Relaxed crystal structures

Cr2Ru2Ge (R-3m), relaxed in PBEsol:
{"group": "R-3m", "cell": {"a": 4.144, "c": 51.116}, "sites": [["Cr", "3a", 0, 0, 0], ["Ru", "6c", 0, 0, 0.0506], ["Ge", "6c", 0, 0, 0.1012], ["Cr", "6c", 0, 0, 0.151], ["Cr", "6c", 0, 0, 0.1959], ["Ru", "6c", 0, 0, 0.2489], ["Ge", "6c", 0, 0, 0.2995], ["Ru", "6c", 0, 0, 0.3502], ["Cr", "6c", 0, 0, 0.4007], ["Ru", "6c", 0, 0, 0.4515], ["Cr", "3b", 0, 0, 0.5]]}
